Trigonal Ti2IrAl3 from first principles

Ti2IrAl3 was derived from Ti2AgAl3 (R-3m; itself a constructed crystal) by replacing Ag by Ir.

How was it computed?
The geometry is from r2SCAN (our DFT code, 500 eV cutoff) under symmetry constraints. Single-point runs followed with PBEsol+SOC (VASP). Values from the hybrid HSE06 (our DFT code) and PBEsol (our DFT code) follow a separate relaxation.

Computing times, on virtual CPUs of a shared AMD EPYC server
Method | k-points | One run
r2SCAN (our DFT code) | 10×10×10 | 39 s on 1 CPU
PBEsol (our DFT code) | 10×10×10 | 33 s on 1 CPU
PBEsol+SOC (VASP) | 10×10×10 | not given
TM (VASP) | 10×10×10 | not given
TPSS (VASP) | 10×10×10 | not given
HSE06 (our DFT code) | 8×8×8 | 30 s on 4 CPUs
PBEsol+DMFT (w2dynamics) | 10×10×10 | not given
One run is the wall time to compute the 6-atom cell from scratch, at fixed geometry with those k-points, plus any analysis of its bands, orbitals and charges, which differs between methods. DMFT's k-points and times are for primitive cells, which can have fewer atoms, and one run covers its bands and all the iterations of its loop.

HSE06 tends to make a metal's bands too wide and its moments too large, so a GGA is often nearer to measurement. The density of states is a broadened average over interpolated bands, and can be 20% or more from the value at the Fermi level itself.

Where are the atoms?
data_Ti2IrAl3
_symmetry_space_group_name_H-M 'R-3m'
_symmetry_Int_Tables_number 166
_cell_length_a 5.107
_cell_length_b 5.107
_cell_length_c 12.248
_cell_angle_alpha 90
_cell_angle_beta 90
_cell_angle_gamma 120
loop_
_atom_site_label
_atom_site_fract_x
_atom_site_fract_y
_atom_site_fract_z
Al1 0 0.5 0.5
Ti1 0 0 0.371
Ir1 0 0 0

What does the calculation predict?
Formation energy (eV/atom): r2SCAN gives −0.693, HSE06 gives −0.699, PBEsol gives −0.603
Volume per atom (Å³): r2SCAN gives 15.37, HSE06 gives 15.26, PBEsol gives 15.22
Bulk modulus (GPa): HSE06 gives 163, PBEsol gives 157
Density of states at E_F (states/eV per atom): r2SCAN gives 0.65, HSE06 gives 0.42, PBEsol gives 0.78, PBEsol+SOC gives 0.79
Shear modulus (GPa): HSE06 gives 109, PBEsol gives 102
Debye temperature from elasticity (K): HSE06 gives 536, PBEsol gives 519

It has no band gap in r2SCAN, and the states at the Fermi level are mainly Ti d. It has none in HSE06 either. The machine-learned potential SevenNet-0 disagrees on the shear modulus, giving 46 GPa. Dynamical mean-field theory (PBEsol+DMFT in w2dynamics; U = 3.7 eV and J = 0.57 eV on Ti d) describes the paramagnet at 600 K. Such results depend on U and J. The paramagnet is a Fermi liquid. It has a mass enhancement of 1.2 and no large unscreened d moment.

What is known of its stability?
At 0 K, r2SCAN finds no imaginary vibration at the zone centre.